Relaxed structures: I41/amd HfSiO4(110) on C2/m MgV2O6(001)

3 cells of HfSiO4(110) on 5 of MgV2O6(001), with [1-10] along [100]; the film is strained by −0.3% and −3.0% in the plane and +1.8% along its normal. The learned potential PET-MAD placed the film on the substrate, for up to three pairs of terminations. DFT then relaxed up to 6 Å on each side of the interface, with the rest of the substrate held and the rest of the film rigid, and the same atoms of each slab alone.

The interface (24 Hf, 15 Mg, 186 O, 24 Si and 30 V atoms), relaxed in r2SCAN+rVV10:
279
Lattice="0 9.2424 0 -8.672 4.6212 0 0 0 50.4" pbc="T T F"
O -1.734 1.05 6.517
O -6.937 5.671 6.517
O -3.468 5.671 6.517
O -8.671 10.292 6.517
O -5.202 10.292 6.517
V -8.669 5.907 7.164
V -5.2 5.907 7.164
V -1.731 5.907 7.164
V -6.934 10.528 7.164
V -3.466 10.528 7.164
O -3.464 2.837 7.642
O -8.668 7.458 7.642
O -5.199 7.458 7.642
O -1.73 7.458 7.642
O -6.933 12.08 7.642
O -8.669 4.99 8.564
O -5.2 4.99 8.564
O -1.731 4.99 8.564
O -6.934 9.611 8.564
O -3.466 9.611 8.564
Mg -6.941 3.938 9.327
Mg -3.472 3.938 9.327
Mg -0.003 3.938 9.327
Mg -5.207 8.56 9.327
Mg -1.738 8.56 9.327
O -5.202 2.803 10.031
O -1.733 2.803 10.031
O -6.936 7.424 10.031
O -3.468 7.424 10.031
O -8.671 12.045 10.031
O -6.936 4.976 11.069
O -3.467 4.976 11.069
O -8.671 9.597 11.069
O -5.202 9.597 11.069
O -1.733 9.597 11.069
V -1.733 1.974 11.475
V -6.936 6.595 11.475
V -3.467 6.595 11.475
V -8.67 11.216 11.475
V -5.202 11.216 11.475
O -3.469 2.224 12.02
O 0 2.224 12.02
O -5.203 6.846 12.02
O -1.734 6.846 12.02
O -6.938 11.467 12.02
O -5.203 3.664 12.769
O -1.734 3.664 12.769
O -6.938 8.285 12.769
O -3.469 8.285 12.769
O 0 8.285 12.769
V -6.938 3.927 13.303
V -3.469 3.927 13.303
V 0 3.927 13.303
V -5.203 8.548 13.303
V -1.734 8.548 13.303
O -1.734 0.936 13.699
O -6.938 5.557 13.699
O -3.469 5.557 13.699
O 0 5.557 13.699
O -5.203 10.178 13.699
O -3.469 3.097 14.76
O 0 3.097 14.76
O -5.203 7.718 14.76
O -1.734 7.718 14.76
O -6.938 12.339 14.76
Mg -1.734 1.963 15.433
Mg -6.938 6.584 15.433
Mg -3.469 6.584 15.433
Mg 0 6.584 15.433
Mg -5.203 11.205 15.433
O 0 0.829 16.107
O -5.203 5.45 16.107
O -1.734 5.45 16.107
O -6.938 10.071 16.107
O -3.469 10.071 16.107
O -5.203 2.989 17.168
O -1.734 2.989 17.168
O -6.938 7.611 17.168
O -3.469 7.611 17.168
O 0 7.611 17.168
V -5.203 4.62 17.564
V -1.734 4.62 17.564
V -6.938 9.241 17.564
V -3.469 9.241 17.564
V 0 9.241 17.564
O -6.938 4.883 18.098
O -3.469 4.883 18.098
O 0 4.883 18.098
O -5.203 9.504 18.098
O -1.734 9.504 18.098
O 0 1.701 18.847
O -5.203 6.322 18.847
O -1.734 6.322 18.847
O -6.938 10.943 18.847
O -3.469 10.943 18.847
V -1.734 1.942 19.385
V -6.946 6.567 19.377
V -0.001 6.566 19.372
V -5.201 11.264 19.368
V -3.46 6.538 19.454
O -1.754 3.548 19.819
O -5.227 3.63 19.8
O -6.928 8.188 19.797
O -0.029 8.181 19.813
O -3.426 8.143 19.896
O -0.011 5.652 20.745
O -1.686 1.073 20.819
O -7.058 5.74 20.819
O -5.139 10.47 20.83
O -3.448 5.658 20.879
Mg -6.603 9.229 21.436
Mg -1.64 4.66 21.503
Mg -0.045 9.184 21.547
Mg -5.459 4.639 21.636
Mg -3.306 9.307 21.638
O -4.96 8.332 22.273
O -7.098 12.76 22.28
O -0.706 3.154 22.522
O -1.617 8.348 22.668
O -4.235 3.604 22.814
O -7.444 10.113 22.944
O -1.456 5.82 23.102
O -5.731 5.953 23.145
O -3.353 10.531 23.234
V -7.189 11.619 23.547
V -4.994 7.32 23.646
V -1.647 7.212 23.94
V -3.977 2.559 24.063
V -0.793 2.9 24.158
O -3.42 6.937 24.309
O -0.523 1.314 24.545
O -5.785 11.316 24.513
O -8.483 12.177 24.596
O -2.386 3.327 24.843
O -5.789 8.181 24.915
O -8.353 8.548 25.071
O -4.6 4.068 25.489
O -6.951 5.492 25.465
O -1.823 8.563 25.517
O -1.398 5.836 25.691
O -3.938 10.4 25.719
Hf -8.643 4.747 26.298
Si -5.808 4.781 26.3
Si -0.193 4.918 26.256
Si -2.85 9.428 26.391
Hf -5.677 9.478 26.401
Hf -2.969 4.786 26.513
O -7.582 10.268 26.913
O -6.782 3.819 27.197
O -4.808 5.706 27.216
O -1.784 1.035 27.253
O -1.047 4.011 27.304
O -3.906 8.537 27.25
O -8.252 6.238 27.823
O -0.4 7.903 27.825
O -6.196 8.024 27.849
O -3.299 3.316 27.905
O -2.578 6.22 27.991
O -5.421 10.843 27.98
Hf -1.42 2.481 28.735
Si -7.228 7.119 28.695
Si -1.461 7.104 28.743
Hf -7.244 11.728 28.728
Si -4.349 2.477 28.795
Hf -4.362 7.119 28.757
O -5.387 3.366 29.635
O -0.397 6.22 29.574
O -6.196 6.262 29.594
O -8.268 7.962 29.598
O -2.467 7.996 29.624
O -3.287 10.866 29.637
O -1.038 1.047 30.237
O -1.852 3.942 30.232
O -4.741 8.568 30.233
O -6.838 10.278 30.236
O -7.644 13.177 30.215
O -3.954 5.67 30.257
Si -0.005 0.178 31.104
Hf -5.787 4.8 31.111
Si -2.896 4.799 31.104
Hf -0.005 4.8 31.111
Si -5.787 9.421 31.104
Hf -2.896 9.421 31.111
O -3.935 3.953 31.988
O -7.639 5.644 31.992
O -1.857 5.644 31.992
O -6.826 8.575 31.988
O -1.045 8.575 31.988
O -4.748 10.266 31.992
O -2.49 1.643 32.585
O -6.194 3.333 32.582
O -0.412 3.333 32.582
O -5.38 6.265 32.585
O -3.303 7.954 32.582
O -8.271 10.886 32.585
Hf -4.34 2.491 33.463
Si -1.45 2.488 33.471
Hf -7.231 7.112 33.463
Si -4.341 7.109 33.471
Hf -1.449 7.112 33.463
Si -7.232 11.731 33.471
O -0.418 1.613 34.341
O -2.483 3.366 34.338
O -3.309 6.235 34.341
O -5.373 7.987 34.338
O -6.199 10.856 34.341
O -8.264 12.608 34.338
O -4.754 3.923 34.953
O -6.819 5.676 34.955
O -1.038 5.676 34.955
O -7.645 8.545 34.953
O -1.864 8.545 34.953
O -3.928 10.298 34.955
Hf -0.005 0.179 35.829
Si -5.787 4.799 35.822
Hf -2.896 4.8 35.829
Si -0.005 4.799 35.822
Hf -5.787 9.421 35.829
Si -2.896 9.421 35.822
O -1.858 1.023 36.71
O -6.826 3.953 36.707
O -1.045 3.953 36.707
O -4.748 5.645 36.71
O -3.935 8.575 36.707
O -7.639 10.266 36.71
O -3.303 3.333 37.3
O -8.271 6.265 37.303
O -2.49 6.265 37.303
O -6.194 7.954 37.3
O -0.412 7.954 37.3
O -5.38 10.886 37.303
Si -4.341 2.488 38.189
Hf -1.449 2.491 38.181
Si -7.232 7.109 38.189
Hf -4.34 7.113 38.181
Si -1.45 7.109 38.189
Hf -7.231 11.734 38.181
O -5.382 3.345 39.065
O -6.19 6.255 39.066
O -0.408 6.255 39.066
O -8.273 7.966 39.065
O -2.491 7.966 39.065
O -3.299 10.877 39.066
O -1.052 1.035 39.668
O -1.85 3.944 39.666
O -3.943 5.656 39.668
O -4.74 8.565 39.666
O -6.833 10.278 39.668
O -7.631 13.186 39.666
Si -0.005 0.179 40.525
Si -2.896 4.8 40.525
Si -5.786 9.421 40.525
Hf -5.786 4.802 40.57
Hf -0.005 4.802 40.57
Hf -2.896 9.423 40.57
O -3.937 3.916 41.383
O -7.637 5.689 41.381
O -1.855 5.689 41.381
O -6.828 8.537 41.383
O -1.046 8.537 41.383
O -4.746 10.31 41.381
O -2.405 1.528 42.121
O -6.276 3.455 42.122
O -0.495 3.455 42.122
O -5.296 6.149 42.121
O -3.385 8.076 42.122
O -8.187 10.77 42.121
Hf -4.338 2.49 42.799
Hf -7.229 7.112 42.799
Hf -1.448 7.112 42.799
Si -1.449 2.491 43.091
Si -4.339 7.112 43.091
Si -7.23 11.733 43.091
O -0.164 1.871 43.886
O -2.733 3.108 43.887
O -3.055 6.493 43.886
O -5.624 7.729 43.887
O -5.946 11.114 43.886
O -8.514 12.351 43.887

The strained slab of I41/amd HfSiO4(110) alone (24 Hf, 96 O and 24 Si atoms), relaxed in r2SCAN+rVV10:
144
Lattice="0 9.2424 0 -8.672 4.6212 0 0 0 32" pbc="T T F"
O -4.518 4.17 6.775
O -7.076 5.443 6.775
O -1.295 5.443 6.775
O -7.409 8.791 6.775
O -1.627 8.791 6.775
O -4.185 10.065 6.775
Si -5.797 4.807 7.56
Si -0.015 4.807 7.56
Si -2.906 9.428 7.56
Hf -0.016 0.185 7.842
Hf -2.906 4.807 7.842
Hf -5.797 9.428 7.842
O -1.947 1.148 8.524
O -6.756 3.844 8.525
O -0.975 3.844 8.525
O -4.838 5.769 8.524
O -3.866 8.465 8.525
O -7.728 10.391 8.524
O -3.306 3.381 9.266
O -8.288 6.232 9.266
O -2.506 6.232 9.266
O -6.197 8.002 9.266
O -0.415 8.002 9.266
O -5.397 10.854 9.266
Si -4.352 2.496 10.12
Hf -1.461 2.496 10.081
Si -7.242 7.117 10.12
Hf -4.351 7.117 10.081
Si -1.461 7.117 10.12
Hf -7.242 11.738 10.081
O -5.396 3.356 10.979
O -6.198 6.258 10.979
O -0.417 6.258 10.979
O -8.287 7.977 10.979
O -2.505 7.977 10.979
O -3.308 10.879 10.979
O -1.059 1.041 11.58
O -1.863 3.951 11.58
O -3.95 5.662 11.58
O -4.753 8.572 11.58
O -6.84 10.284 11.58
O -7.644 13.194 11.58
Si -0.015 0.185 12.457
Hf -5.797 4.807 12.465
Si -2.906 4.806 12.457
Hf -0.016 4.807 12.465
Si -5.797 9.427 12.457
Hf -2.906 9.428 12.465
O -3.946 3.96 13.342
O -7.649 5.651 13.345
O -1.868 5.651 13.345
O -6.837 8.581 13.342
O -1.055 8.581 13.342
O -4.759 10.272 13.345
O -2.5 1.65 13.938
O -6.204 3.339 13.935
O -0.423 3.339 13.935
O -5.391 6.271 13.938
O -3.313 7.96 13.935
O -8.281 10.893 13.938
Hf -4.35 2.498 14.817
Si -1.461 2.495 14.825
Hf -7.241 7.119 14.817
Si -4.351 7.116 14.825
Hf -1.46 7.119 14.817
Si -7.242 11.737 14.825
O -0.428 1.62 15.694
O -2.493 3.373 15.691
O -3.319 6.241 15.694
O -5.384 7.994 15.691
O -6.21 10.863 15.694
O -8.274 12.615 15.691
O -4.765 3.93 16.306
O -6.829 5.683 16.308
O -1.048 5.683 16.308
O -7.655 8.551 16.306
O -1.874 8.551 16.306
O -3.939 10.304 16.308
Hf -0.016 0.186 17.183
Si -5.797 4.806 17.175
Hf -2.906 4.807 17.183
Si -0.015 4.806 17.175
Hf -5.797 9.428 17.183
Si -2.906 9.427 17.175
O -1.868 1.03 18.063
O -6.837 3.96 18.06
O -1.055 3.96 18.06
O -4.759 5.651 18.063
O -3.946 8.581 18.06
O -7.649 10.272 18.063
O -3.313 3.339 18.654
O -8.281 6.271 18.656
O -2.5 6.271 18.656
O -6.204 7.961 18.654
O -0.423 7.961 18.654
O -5.391 10.893 18.656
Si -4.351 2.495 19.543
Hf -1.46 2.498 19.535
Si -7.242 7.116 19.543
Hf -4.35 7.119 19.535
Si -1.461 7.116 19.543
Hf -7.241 11.74 19.535
O -5.393 3.352 20.419
O -6.2 6.262 20.42
O -0.419 6.262 20.42
O -8.283 7.973 20.419
O -2.502 7.973 20.419
O -3.309 10.883 20.42
O -1.062 1.042 21.021
O -1.86 3.951 21.02
O -3.953 5.663 21.021
O -4.751 8.572 21.02
O -6.844 10.284 21.021
O -7.641 13.193 21.02
Si -0.015 0.186 21.879
Hf -5.797 4.809 21.924
Si -2.906 4.807 21.879
Hf -0.015 4.809 21.924
Si -5.797 9.428 21.879
Hf -2.906 9.43 21.924
O -3.947 3.923 22.737
O -7.647 5.695 22.735
O -1.866 5.695 22.735
O -6.838 8.544 22.737
O -1.057 8.544 22.737
O -4.756 10.317 22.735
O -2.416 1.534 23.475
O -6.286 3.462 23.476
O -0.505 3.462 23.476
O -5.306 6.156 23.475
O -3.396 8.083 23.476
O -8.197 10.777 23.475
Hf -4.349 2.497 24.153
Hf -7.239 7.118 24.153
Hf -1.458 7.118 24.153
Si -1.459 2.498 24.445
Si -4.35 7.119 24.445
Si -7.24 11.74 24.445
O -0.175 1.878 25.239
O -2.743 3.115 25.241
O -3.065 6.499 25.239
O -5.634 7.736 25.241
O -5.956 11.12 25.239
O -8.525 12.357 25.241
